Relaxed structures from a DFT study of Li on Al's site next to Ti on Al's site in AlN (P63mc)

They can include metastable forms and reference structures, such as a clean host or a free molecule. Learned potentials proposed many of the starting structures, and made any amorphous part.

A periodic cell (Al148LiN150Ti, net moment 1 μB), relaxed in HSE06:
300
Lattice="15.5237 0 0 -7.7618 13.4439 0 0 0 14.9044" pbc="T T T"
Al 0.001 1.793 0
Al 3.104 1.793 0
Al 6.209 1.791 0
Al 9.314 1.79 -0.001
Al 12.42 1.792 0
Al 1.552 4.481 0
Al 7.762 4.475 0.007
Al 0.001 7.171 -0.001
Al 3.103 7.171 0
Al 6.204 7.174 0.007
Al -1.55 9.86 -0.001
Al 1.551 9.86 0.001
Al 4.655 9.861 -0.001
Al -3.104 12.549 -0.001
Al 0 12.547 0.001
Al 3.104 12.548 0
Al 6.209 12.55 0
N 0 1.793 1.898
N 3.104 1.793 1.898
N 6.209 1.792 1.898
N 9.314 1.792 1.896
N 12.419 1.793 1.897
N -1.552 4.481 1.895
N 1.552 4.481 1.898
N 4.656 4.481 1.897
N 7.762 4.483 1.907
N 10.868 4.481 1.894
N -3.104 7.171 1.893
N 0 7.171 1.897
N 3.104 7.171 1.898
N 6.21 7.17 1.907
N 9.314 7.17 1.893
N -4.657 9.86 1.893
N -1.552 9.86 1.896
N 1.552 9.859 1.898
N 4.656 9.86 1.896
N 7.762 9.861 1.894
N -6.21 12.549 1.895
N -3.104 12.548 1.897
N 0 12.548 1.898
N 3.104 12.548 1.897
N 6.209 12.548 1.897
Al 1.552 0.896 2.484
Al 4.655 0.895 2.483
Al 7.762 0.895 2.483
Al 10.868 0.896 2.482
Al 13.972 0.897 2.484
Al -0.001 3.585 2.484
Al 3.102 3.584 2.484
Al 6.205 3.582 2.481
Al 9.32 3.582 2.479
Al 12.422 3.585 2.482
Al -1.552 6.274 2.482
Al 1.55 6.274 2.483
Al 4.652 6.272 2.481
Al 7.766 6.277 2.487
Al 10.87 6.274 2.478
Al -3.104 8.964 2.48
Al -0.001 8.963 2.483
Al 3.103 8.964 2.483
Al 6.209 8.97 2.479
Al 9.316 8.966 2.478
Al -4.657 11.653 2.482
Al -1.553 11.651 2.483
Al 1.552 11.652 2.484
Al 4.657 11.654 2.482
Al 7.763 11.654 2.482
N 1.551 0.896 4.382
N 4.655 0.896 4.38
N 7.762 0.896 4.381
N 10.868 0.896 4.379
N 13.971 0.897 4.38
N -0.001 3.585 4.382
N 3.104 3.585 4.383
N 6.205 3.582 4.38
N 9.318 3.581 4.377
N 12.42 3.585 4.379
N -1.552 6.273 4.377
N 1.55 6.273 4.38
N 4.652 6.272 4.38
N 7.765 6.276 4.405
N 10.869 6.274 4.375
N -3.105 8.963 4.375
N -0.001 8.963 4.38
N 3.104 8.963 4.381
N 6.208 8.969 4.377
N 9.315 8.965 4.375
N -4.658 11.653 4.377
N -1.553 11.651 4.38
N 1.552 11.652 4.381
N 4.657 11.653 4.379
N 7.762 11.653 4.379
Al 7.764 4.464 4.937
Al 6.195 7.181 4.937
Al -0.001 1.793 4.969
Al 3.103 1.79 4.968
Al 6.207 1.786 4.966
Al 9.316 1.787 4.966
Al 12.42 1.793 4.968
Al -1.553 4.483 4.97
Al 1.549 4.481 4.968
Al 4.653 4.479 4.968
Al 10.871 4.482 4.968
Al -3.101 7.172 4.969
Al -0.003 7.171 4.967
Al 3.097 7.172 4.966
Al 9.334 7.182 4.96
Al -4.654 9.862 4.969
Al -1.554 9.858 4.968
Al 1.55 9.859 4.968
Al 4.653 9.864 4.966
Al 7.764 9.863 4.968
Al -6.209 12.547 4.97
Al -3.106 12.546 4.967
Al -0.001 12.546 4.968
Al 3.104 12.548 4.967
Al 6.21 12.549 4.968
N 0 1.793 6.866
N 3.104 1.792 6.866
N 6.206 1.782 6.863
N 9.316 1.781 6.863
N 12.418 1.791 6.863
N 7.761 4.434 6.85
N -1.553 4.483 6.867
N 1.551 4.482 6.866
N 4.656 4.481 6.868
N 10.865 4.477 6.858
N -3.093 7.175 6.857
N 0 7.172 6.863
N 3.093 7.173 6.863
N 6.167 7.193 6.85
N 9.351 7.192 6.874
N -4.647 9.867 6.857
N -1.551 9.86 6.864
N 1.55 9.86 6.864
N 4.648 9.867 6.863
N 7.757 9.861 6.858
N -6.209 12.547 6.867
N -3.103 12.547 6.863
N -0.001 12.546 6.864
N 3.102 12.547 6.863
N 6.207 12.549 6.863
Ti 7.753 6.269 7.445
Al 1.55 0.894 7.455
Al 4.652 0.888 7.454
Al 7.761 0.89 7.454
Al 10.871 0.891 7.453
Al 13.971 0.896 7.453
Al -0.003 3.585 7.455
Al 3.097 3.581 7.455
Al 6.186 3.556 7.465
Al 9.342 3.559 7.461
Al 12.421 3.583 7.46
Al -1.551 6.277 7.461
Al 1.543 6.274 7.454
Al 4.62 6.268 7.465
Al 10.908 6.264 7.506
Al -3.104 8.963 7.458
Al -0.002 8.963 7.453
Al 3.098 8.966 7.454
Al 6.201 9 7.461
Al 9.326 9.004 7.506
Al -1.553 11.65 7.453
Al -4.654 11.652 7.461
Al 1.551 11.651 7.452
Al 4.654 11.658 7.453
Al 7.761 11.655 7.46
N 13.97 0.896 9.35
N 9.315 3.574 9.35
N 7.641 6.205 9.278
N 10.968 6.212 9.345
N 6.2 8.969 9.35
N 9.311 9.082 9.345
N 1.552 11.652 9.35
N 1.552 0.898 9.351
N 4.657 0.896 9.351
N 7.762 0.893 9.351
N 10.866 0.891 9.351
N 0.001 3.584 9.351
N 3.102 3.584 9.351
N 6.197 3.562 9.354
N 12.429 3.56 9.353
N -1.528 6.277 9.354
N 1.552 6.274 9.351
N 4.631 6.275 9.354
N -3.098 8.967 9.353
N 0.003 8.966 9.351
N 3.102 8.965 9.351
N -4.643 11.672 9.354
N -1.548 11.653 9.351
N 4.652 11.654 9.351
N 7.745 11.673 9.353
Li 9.34 7.186 9.728
Al -0.002 1.792 9.935
Al 3.103 1.79 9.936
Al 6.206 1.779 9.941
Al 9.316 1.786 9.939
Al 12.421 1.786 9.938
Al -1.557 4.484 9.932
Al 1.549 4.482 9.936
Al 4.653 4.479 9.938
Al 7.757 4.458 9.929
Al 10.879 4.49 9.931
Al -3.11 7.162 9.93
Al 0.003 7.174 9.938
Al 3.091 7.175 9.941
Al 6.186 7.179 9.929
Al -4.668 9.859 9.93
Al -1.554 9.858 9.936
Al 1.55 9.862 9.937
Al 4.652 9.864 9.939
Al 7.775 9.866 9.931
Al -6.21 12.543 9.932
Al -3.1 12.55 9.938
Al 0.001 12.545 9.937
Al 3.102 12.547 9.938
Al 6.204 12.553 9.938
N -0.001 1.793 11.835
N 3.106 1.793 11.835
N 6.21 1.789 11.839
N 9.313 1.79 11.837
N 12.419 1.786 11.837
N -1.551 4.481 11.835
N 1.553 4.482 11.835
N 4.657 4.482 11.837
N 7.758 4.474 11.827
N 10.871 4.464 11.84
N -3.087 7.175 11.839
N 0.008 7.174 11.838
N 3.101 7.173 11.839
N 6.201 7.171 11.827
N -4.644 9.873 11.839
N -1.547 9.862 11.836
N 1.553 9.861 11.836
N 4.654 9.86 11.837
N 7.749 9.872 11.84
N -6.21 12.55 11.835
N 0.002 12.548 11.836
N 3.103 12.547 11.836
N -3.098 12.553 11.838
N 6.203 12.552 11.837
N 9.315 7.171 12.066
Al 1.552 0.897 12.418
Al 4.656 0.897 12.423
Al 7.763 0.893 12.423
Al 10.867 0.894 12.422
Al 13.972 0.897 12.422
Al 0 3.585 12.418
Al 3.102 3.584 12.42
Al 6.205 3.577 12.42
Al 9.317 3.582 12.42
Al 12.425 3.576 12.418
Al 7.711 6.245 12.426
Al 10.923 6.244 12.409
Al -1.541 6.275 12.417
Al 1.552 6.274 12.423
Al 4.648 6.274 12.42
Al -3.1 8.966 12.417
Al 0.001 8.965 12.421
Al 3.102 8.966 12.423
Al 6.208 8.967 12.42
Al 9.316 9.027 12.409
Al -4.651 11.661 12.417
Al -1.55 11.652 12.421
Al 1.552 11.652 12.422
Al 4.655 11.653 12.422
Al 7.756 11.662 12.418
N 1.553 0.898 14.317
N 4.657 0.898 14.32
N 7.762 0.896 14.32
N 10.867 0.896 14.32
N 13.972 0.897 14.32
N 0.001 3.585 14.317
N 3.105 3.586 14.318
N 6.21 3.585 14.319
N 9.311 3.585 14.32
N 12.421 3.583 14.318
N -1.548 6.273 14.317
N 1.554 6.273 14.32
N 4.657 6.275 14.319
N 7.755 6.27 14.324
N 10.872 6.271 14.316
N -3.102 8.965 14.318
N 0.002 8.963 14.319
N 3.104 8.963 14.32
N 6.207 8.961 14.32
N 9.314 8.969 14.316
N -4.656 11.656 14.317
N -1.551 11.653 14.319
N 1.552 11.652 14.32
N 4.657 11.652 14.32
N 7.761 11.655 14.318
Al -1.551 4.481 14.902
Al 4.655 4.481 14.903
Al 10.869 4.476 14.901
Al -3.098 7.174 14.9
Al 9.317 7.172 14.894
Al -4.651 9.864 14.9
Al 7.758 9.864 14.901
Al -6.209 12.55 14.902

A periodic cell (Al148LiN150Ti, charge -1), relaxed in HSE06:
300
Lattice="15.5237 0 0 -7.7618 13.4439 0 0 0 14.9044" pbc="T T T"
Al -1.549 4.476 0.002
Al 1.554 4.48 0
Al 4.654 4.48 0
Al 7.757 4.476 0.002
Al -3.091 7.144 -0.001
Al 9.299 7.144 -0.001
Al 0.007 7.168 0
Al 3.104 7.169 0.001
Al 6.201 7.168 0
Al 1.56 9.86 0.001
Al 4.648 9.86 0.001
Al 7.72 9.871 -0.001
Al 3.104 12.55 0.001
N -0.006 1.798 1.897
N 3.104 1.795 1.898
N 6.214 1.798 1.897
N 9.315 1.795 1.897
N 12.416 1.795 1.897
N -1.554 4.481 1.901
N 1.551 4.483 1.9
N 4.657 4.483 1.9
N 7.762 4.481 1.901
N 10.866 4.482 1.897
N -3.102 7.163 1.895
N 0.001 7.17 1.9
N 3.104 7.171 1.901
N 6.207 7.17 1.9
N 9.31 7.163 1.895
N -4.658 9.839 1.877
N -1.546 9.859 1.897
N 1.554 9.859 1.901
N 4.654 9.859 1.901
N 7.754 9.859 1.897
N -6.231 12.56 1.9
N -3.085 12.56 1.9
N 0.007 12.55 1.897
N 3.104 12.55 1.9
N 6.201 12.55 1.897
Al -4.658 11.67 2.433
Al 1.548 0.902 2.48
Al 4.66 0.902 2.48
Al 7.762 0.898 2.482
Al 10.866 0.898 2.484
Al 13.969 0.898 2.482
Al -0.001 3.585 2.485
Al 3.104 3.584 2.483
Al 6.209 3.585 2.485
Al 9.314 3.585 2.485
Al 12.418 3.585 2.485
Al -1.549 6.271 2.487
Al 1.553 6.273 2.486
Al 4.655 6.273 2.486
Al 7.757 6.271 2.487
Al 10.866 6.272 2.485
Al -3.09 8.953 2.48
Al 0.004 8.962 2.487
Al 3.104 8.962 2.488
Al 6.204 8.962 2.487
Al 9.298 8.953 2.48
Al -1.547 11.657 2.482
Al 1.553 11.654 2.485
Al 4.655 11.654 2.485
Al 7.755 11.657 2.482
N -4.658 11.649 4.347
N 1.551 0.899 4.378
N 4.657 0.899 4.378
N 7.763 0.898 4.38
N 10.866 0.898 4.383
N 13.969 0.898 4.38
N -0.001 3.587 4.382
N 3.104 3.588 4.38
N 6.209 3.587 4.382
N 9.314 3.586 4.383
N 12.417 3.586 4.383
N -1.554 6.275 4.383
N 1.552 6.274 4.383
N 4.656 6.274 4.383
N 7.762 6.275 4.383
N 10.866 6.275 4.381
N -3.106 8.962 4.372
N 0 8.962 4.382
N 3.104 8.962 4.384
N 6.208 8.962 4.382
N 9.314 8.962 4.372
N -1.55 11.65 4.379
N 1.553 11.652 4.382
N 4.655 11.652 4.382
N 7.758 11.65 4.379
Al 0 1.791 4.968
Al 3.104 1.792 4.965
Al 6.208 1.791 4.968
Al 9.313 1.792 4.971
Al 12.419 1.792 4.971
Al -1.553 4.481 4.971
Al 1.552 4.48 4.97
Al 4.656 4.48 4.97
Al 7.761 4.481 4.971
Al 10.866 4.482 4.972
Al -3.106 7.173 4.972
Al 0 7.17 4.971
Al 3.104 7.17 4.971
Al 6.208 7.17 4.971
Al 9.314 7.173 4.972
Al -4.658 9.867 4.961
Al -1.554 9.861 4.968
Al 1.551 9.86 4.971
Al 4.657 9.86 4.971
Al 7.762 9.861 4.968
Al -6.205 12.545 4.956
Al -3.111 12.545 4.956
Al -0.001 12.549 4.969
Al 3.104 12.549 4.97
Al 6.209 12.549 4.969
N -0.002 1.792 6.862
N 3.104 1.794 6.857
N 6.21 1.792 6.862
N 9.313 1.793 6.868
N 12.419 1.793 6.868
N -1.553 4.482 6.867
N 1.552 4.481 6.865
N 4.656 4.481 6.865
N 7.761 4.482 6.867
N 10.866 4.483 6.868
N -3.106 7.173 6.866
N 0 7.17 6.866
N 3.104 7.17 6.867
N 6.208 7.17 6.866
N 9.314 7.173 6.866
N -4.658 9.861 6.855
N -1.554 9.857 6.861
N 1.551 9.859 6.866
N 4.657 9.859 6.866
N 7.762 9.857 6.861
N -6.206 12.545 6.852
N -3.11 12.545 6.852
N -0.001 12.549 6.862
N 3.104 12.548 6.866
N 6.209 12.549 6.862
Al 1.555 0.891 7.453
Al 4.653 0.891 7.453
Al 7.758 0.895 7.458
Al 10.866 0.896 7.456
Al 13.974 0.895 7.458
Al 0.001 3.582 7.455
Al 3.104 3.58 7.455
Al 6.207 3.582 7.455
Al 9.313 3.585 7.456
Al 12.419 3.585 7.456
Al -1.554 6.275 7.455
Al 1.551 6.272 7.455
Al 4.657 6.272 7.455
Al 7.762 6.275 7.455
Al 10.866 6.277 7.458
Al -3.11 8.97 7.463
Al -0.003 8.964 7.454
Al 3.104 8.964 7.454
Al 6.211 8.964 7.454
Al 9.319 8.97 7.463
Al -4.658 11.651 7.474
Al -1.559 11.653 7.453
Al 1.549 11.653 7.455
Al 4.659 11.653 7.455
Al 7.767 11.653 7.453
N 1.554 0.901 9.336
N 4.654 0.901 9.336
N 0 3.585 9.349
N 3.104 3.586 9.349
N 6.208 3.585 9.349
N -1.551 6.272 9.349
N 7.759 6.272 9.349
N 0.003 8.961 9.349
N 3.104 8.962 9.35
N 6.205 8.961 9.349
N -1.549 11.648 9.336
N 7.757 11.648 9.336
N 1.553 11.652 9.349
N 4.655 11.652 9.349
N 7.76 0.896 9.353
N 10.866 0.897 9.353
N 13.972 0.896 9.353
N 9.314 3.585 9.353
N 12.418 3.585 9.353
N 1.552 6.273 9.351
N 4.656 6.273 9.351
N 10.866 6.274 9.354
N -3.103 8.964 9.353
N 9.311 8.964 9.353
N -4.658 11.648 9.358
Al 0.009 1.786 9.945
Al 3.104 1.784 9.94
Al 6.199 1.786 9.945
Al 9.31 1.79 9.941
Al 12.421 1.79 9.941
Al -1.55 4.48 9.939
Al 1.553 4.478 9.938
Al 4.655 4.478 9.938
Al 7.758 4.48 9.939
Al 10.866 4.482 9.941
Al -3.104 7.175 9.941
Al 0 7.171 9.937
Al 3.104 7.17 9.937
Al 6.208 7.171 9.937
Al 9.312 7.175 9.941
Al -1.553 9.866 9.935
Al 1.551 9.861 9.937
Al 4.657 9.861 9.937
Al 7.761 9.866 9.935
Al -0.009 12.544 9.945
Al 3.104 12.547 9.939
Al 6.217 12.544 9.945
Al -4.658 9.869 10.006
Al -6.208 12.547 9.986
Al -3.108 12.547 9.986
N -0.01 1.816 11.838
N 3.104 1.801 11.835
N 6.218 1.816 11.838
N 9.315 1.794 11.837
N 12.417 1.794 11.837
N -1.551 4.48 11.836
N 1.553 4.486 11.836
N 4.655 4.486 11.836
N 7.759 4.48 11.836
N 10.866 4.48 11.838
N -3.085 7.143 11.838
N 9.293 7.143 11.838
N 0.006 7.168 11.836
N 3.104 7.17 11.835
N 6.202 7.168 11.836
N -1.535 9.855 11.832
N 1.558 9.856 11.835
N 4.65 9.856 11.835
N 7.743 9.855 11.832
N 0.027 12.544 11.839
N 3.104 12.547 11.836
N 6.181 12.544 11.839
N -6.32 12.609 11.812
N -2.996 12.609 11.812
N -4.658 9.729 11.855
Al 1.549 0.875 12.408
Al 4.659 0.875 12.408
Al 7.753 0.892 12.414
Al 10.866 0.895 12.419
Al 13.979 0.892 12.414
Al 0.001 3.587 12.421
Al 3.104 3.578 12.419
Al 6.207 3.587 12.421
Al 9.311 3.585 12.418
Al 12.421 3.585 12.418
Al -1.543 6.266 12.419
Al 1.555 6.272 12.421
Al 4.653 6.272 12.421
Al 7.751 6.266 12.419
Al 10.866 6.28 12.411
Al -3.099 8.958 12.376
Al 0.004 8.964 12.416
Al 3.104 8.96 12.42
Al 6.204 8.964 12.416
Al 9.307 8.958 12.376
Li -4.658 11.67 12.366
Al -1.567 11.668 12.407
Al 1.557 11.65 12.421
Al 4.651 11.65 12.421
Al 7.775 11.668 12.407
N 1.548 0.911 14.323
N 4.661 0.911 14.323
N 7.763 0.899 14.319
N 10.866 0.898 14.32
N 13.968 0.899 14.319
N 0 3.59 14.322
N 3.104 3.589 14.321
N 6.208 3.59 14.322
N 9.313 3.588 14.32
N 12.419 3.588 14.32
N -1.541 6.265 14.321
N 1.555 6.273 14.321
N 4.653 6.273 14.321
N 7.749 6.265 14.321
N 10.866 6.278 14.318
N -3.044 8.94 14.311
N 9.252 8.94 14.311
N 0.018 8.957 14.319
N 3.104 8.959 14.32
N 6.19 8.957 14.319
N 1.559 11.649 14.323
N 4.649 11.649 14.323
N -1.537 11.65 14.324
N 7.745 11.65 14.324
N -4.658 11.665 14.485
Ti -4.658 9.879 14.806
Al 0 1.796 14.899
Al 3.104 1.791 14.898
Al 6.208 1.796 14.899
Al 9.313 1.793 14.901
Al 12.419 1.793 14.901
Al 10.866 4.48 14.901
Al -1.512 9.871 14.903
Al -6.233 12.566 14.89
Al -3.083 12.566 14.89
Al 0.006 12.551 14.9
Al 6.202 12.551 14.9

A periodic cell (Al148LiN150Ti, charge -2, net moment 1 μB), relaxed in HSE06:
300
Lattice="15.5237 0 0 -7.7618 13.4439 0 0 0 14.9044" pbc="T T T"
Al -0.004 1.801 0
Al 6.213 1.801 0
Al 9.314 1.791 -0.001
Al 12.419 1.791 -0.001
Al -1.549 4.473 0.006
Al 1.553 4.481 0.001
Al 4.656 4.481 0.001
Al 7.758 4.473 0.006
Al -3.083 7.15 0
Al 9.292 7.15 0
Al 3.104 7.17 0.002
Al 1.561 9.86 0.004
Al 4.648 9.86 0.004
Al 3.104 12.549 0.004
N -0.009 1.803 1.903
N 3.104 1.799 1.901
N 6.217 1.803 1.903
N 9.316 1.794 1.9
N 12.416 1.794 1.9
N -1.554 4.481 1.906
N 1.551 4.484 1.902
N 4.658 4.484 1.902
N 7.763 4.481 1.906
N 10.866 4.48 1.9
N -3.101 7.161 1.901
N 0.001 7.17 1.901
N 3.104 7.171 1.902
N 6.207 7.17 1.901
N 9.31 7.161 1.901
N -4.658 9.852 1.919
N -1.541 9.86 1.899
N 1.556 9.86 1.905
N 4.652 9.86 1.905
N 7.749 9.86 1.899
N -6.239 12.572 1.913
N -3.076 12.572 1.913
N 0.009 12.551 1.901
N 3.104 12.55 1.903
N 6.199 12.551 1.901
Al -4.658 11.652 2.414
Al 1.548 0.903 2.484
Al 4.661 0.903 2.484
Al 7.762 0.897 2.483
Al 10.866 0.898 2.486
Al 13.97 0.897 2.483
Al -0.002 3.588 2.487
Al 3.104 3.585 2.483
Al 6.21 3.588 2.487
Al 9.315 3.586 2.486
Al 12.417 3.586 2.486
Al -1.554 6.276 2.486
Al 1.551 6.275 2.485
Al 4.657 6.275 2.485
Al 7.762 6.276 2.486
Al 10.866 6.278 2.482
Al -3.115 8.974 2.458
Al -0.001 8.964 2.485
Al 3.104 8.963 2.489
Al 6.21 8.964 2.485
Al 9.324 8.974 2.458
Al -1.551 11.654 2.48
Al 1.553 11.653 2.486
Al 4.656 11.653 2.486
Al 7.76 11.654 2.48
N 1.55 0.906 4.383
N 4.659 0.906 4.383
N 7.764 0.898 4.382
N 10.866 0.897 4.385
N 13.969 0.898 4.382
N -0.001 3.588 4.385
N 3.104 3.591 4.381
N 6.209 3.588 4.385
N 9.315 3.585 4.385
N 12.418 3.585 4.385
N -1.551 6.273 4.385
N 1.553 6.275 4.384
N 4.656 6.275 4.384
N 7.76 6.273 4.385
N 10.866 6.273 4.383
N -3.099 8.959 4.373
N 0.003 8.962 4.384
N 3.104 8.962 4.387
N 6.205 8.962 4.384
N 9.307 8.959 4.373
N -4.658 11.66 4.35
N -1.548 11.651 4.382
N 1.554 11.652 4.384
N 4.655 11.652 4.384
N 7.756 11.651 4.382
Al -4.658 9.869 4.936
Al 0 1.793 4.969
Al 3.104 1.794 4.966
Al 6.209 1.793 4.969
Al 9.313 1.792 4.972
Al 12.419 1.792 4.972
Al -1.553 4.483 4.97
Al 1.552 4.482 4.97
Al 4.656 4.482 4.97
Al 7.762 4.483 4.97
Al 10.866 4.484 4.97
Al -3.106 7.178 4.966
Al -0.001 7.171 4.969
Al 3.104 7.17 4.971
Al 6.209 7.171 4.969
Al 9.314 7.178 4.966
Al -1.557 9.858 4.963
Al 1.551 9.86 4.97
Al 4.658 9.86 4.97
Al 7.766 9.858 4.963
Al -6.202 12.546 4.952
Al -3.113 12.546 4.952
Al -0.003 12.548 4.968
Al 3.104 12.548 4.972
Al 6.211 12.548 4.968
N -4.658 9.862 6.844
N -0.003 1.793 6.863
N 3.104 1.797 6.857
N 6.211 1.793 6.863
N 9.314 1.792 6.869
N 12.418 1.792 6.869
N -1.553 4.481 6.866
N 1.552 4.482 6.867
N 4.656 4.482 6.867
N 7.762 4.481 6.866
N 10.866 4.48 6.866
N -3.105 7.172 6.865
N 0.001 7.17 6.865
N 3.104 7.17 6.868
N 6.207 7.17 6.865
N 9.314 7.172 6.865
N -1.554 9.856 6.86
N 1.552 9.86 6.866
N 4.656 9.86 6.866
N 7.762 9.856 6.86
N -6.206 12.547 6.852
N -3.109 12.547 6.852
N 0.001 12.55 6.862
N 3.104 12.548 6.868
N 6.207 12.55 6.862
Al -1.559 11.653 7.449
Al 7.768 11.653 7.449
Al 1.555 0.891 7.451
Al 4.653 0.891 7.451
Al 7.758 0.894 7.458
Al 10.866 0.896 7.458
Al 13.974 0.894 7.458
Al 0 3.582 7.456
Al 3.104 3.581 7.457
Al 6.208 3.582 7.456
Al 9.314 3.585 7.456
Al 12.419 3.585 7.456
Al -1.554 6.276 7.452
Al 1.551 6.273 7.456
Al 4.658 6.273 7.456
Al 7.763 6.276 7.452
Al 10.866 6.277 7.452
Al -3.115 8.972 7.459
Al -0.005 8.965 7.452
Al 3.104 8.964 7.454
Al 6.213 8.965 7.452
Al 9.324 8.972 7.459
Al -4.658 11.647 7.471
Al 1.549 11.653 7.456
Al 4.66 11.653 7.456
N 1.555 0.904 9.333
N 4.654 0.904 9.333
N 0 3.585 9.349
N 6.208 3.585 9.349
N -1.549 6.271 9.344
N 7.758 6.271 9.344
N 10.866 6.27 9.344
N 0.004 8.959 9.345
N 3.104 8.962 9.349
N 6.205 8.959 9.345
N -1.547 11.648 9.33
N 7.756 11.648 9.33
N 1.553 11.651 9.35
N 4.656 11.651 9.35
N 7.76 0.895 9.353
N 10.866 0.896 9.354
N 13.972 0.895 9.353
N 3.104 3.588 9.351
N 9.314 3.583 9.352
N 12.419 3.583 9.352
N 1.553 6.273 9.352
N 4.656 6.273 9.352
N -3.108 8.965 9.354
N 9.316 8.965 9.354
N -4.658 11.644 9.361
Al 0.01 1.786 9.947
Al 3.104 1.783 9.942
Al 6.199 1.786 9.947
Al 9.31 1.79 9.943
Al 12.422 1.79 9.943
Al -1.55 4.48 9.939
Al 1.552 4.478 9.941
Al 4.656 4.478 9.941
Al 7.759 4.48 9.939
Al 10.866 4.482 9.942
Al -3.105 7.172 9.936
Al -0.002 7.171 9.939
Al 3.104 7.17 9.939
Al 6.211 7.171 9.939
Al 9.314 7.172 9.936
Al -1.555 9.866 9.933
Al 1.55 9.86 9.938
Al 4.658 9.86 9.938
Al 7.763 9.866 9.933
Al -0.011 12.542 9.948
Al 3.104 12.545 9.942
Al 6.22 12.542 9.948
Al -4.658 9.868 10.036
Al -6.209 12.548 9.982
Al -3.106 12.548 9.982
N -0.012 1.819 11.837
N 3.104 1.802 11.836
N 6.221 1.819 11.837
N 9.315 1.791 11.839
N 12.417 1.791 11.839
N -1.55 4.476 11.834
N 1.553 4.486 11.838
N 4.655 4.486 11.838
N 7.759 4.476 11.834
N 10.866 4.474 11.837
N -3.085 7.127 11.821
N 9.294 7.127 11.82
N 0.005 7.167 11.837
N 3.104 7.17 11.836
N 6.203 7.167 11.837
N -1.529 9.858 11.82
N 1.56 9.856 11.834
N 4.649 9.856 11.834
N 7.738 9.858 11.82
N 0.028 12.543 11.841
N 3.104 12.546 11.838
N 6.18 12.543 11.841
N -6.33 12.618 11.801
N -2.985 12.618 11.801
N -4.658 9.722 11.897
Al 1.547 0.876 12.414
Al 4.661 0.876 12.414
Al 7.752 0.89 12.417
Al 10.866 0.893 12.421
Al 13.98 0.89 12.417
Al 0 3.587 12.424
Al 3.104 3.578 12.423
Al 6.208 3.587 12.424
Al 9.311 3.584 12.421
Al 12.421 3.584 12.421
Al -1.546 6.263 12.424
Al 1.554 6.274 12.424
Al 4.655 6.274 12.424
Al 7.755 6.263 12.424
Al 10.866 6.28 12.414
Al -3.08 8.939 12.398
Al 9.289 8.939 12.398
Al 0.002 8.966 12.421
Al 3.104 8.961 12.423
Al 6.207 8.966 12.421
Al 1.556 11.649 12.424
Al 4.653 11.649 12.424
Li -4.658 11.703 12.389
Al -1.572 11.664 12.413
Al 7.781 11.664 12.413
N 1.536 0.933 14.324
N 4.673 0.933 14.324
N 7.765 0.898 14.322
N 10.866 0.896 14.322
N 13.967 0.898 14.322
N -0.001 3.591 14.324
N 3.104 3.593 14.323
N 6.209 3.591 14.324
N 9.314 3.582 14.322
N 12.419 3.582 14.322
N -1.533 6.246 14.322
N 7.742 6.246 14.322
N 1.556 6.273 14.323
N 4.652 6.273 14.323
N 10.866 6.271 14.319
N -2.971 8.879 14.279
N 9.18 8.879 14.279
N 0.033 8.958 14.32
N 3.104 8.96 14.322
N 6.176 8.958 14.32
N -1.539 11.648 14.326
N 1.56 11.65 14.325
N 4.649 11.65 14.325
N 7.747 11.648 14.326
N -4.658 11.786 14.46
Ti -4.658 9.94 14.666
Al 3.104 1.79 14.898
Al 10.866 4.482 14.902
Al 0.002 7.17 14.903
Al 6.207 7.17 14.903
Al -1.526 9.852 14.901
Al 7.735 9.852 14.901
Al 0.001 12.545 14.901
Al 6.208 12.545 14.901
Al -6.228 12.583 14.899
Al -3.087 12.583 14.899
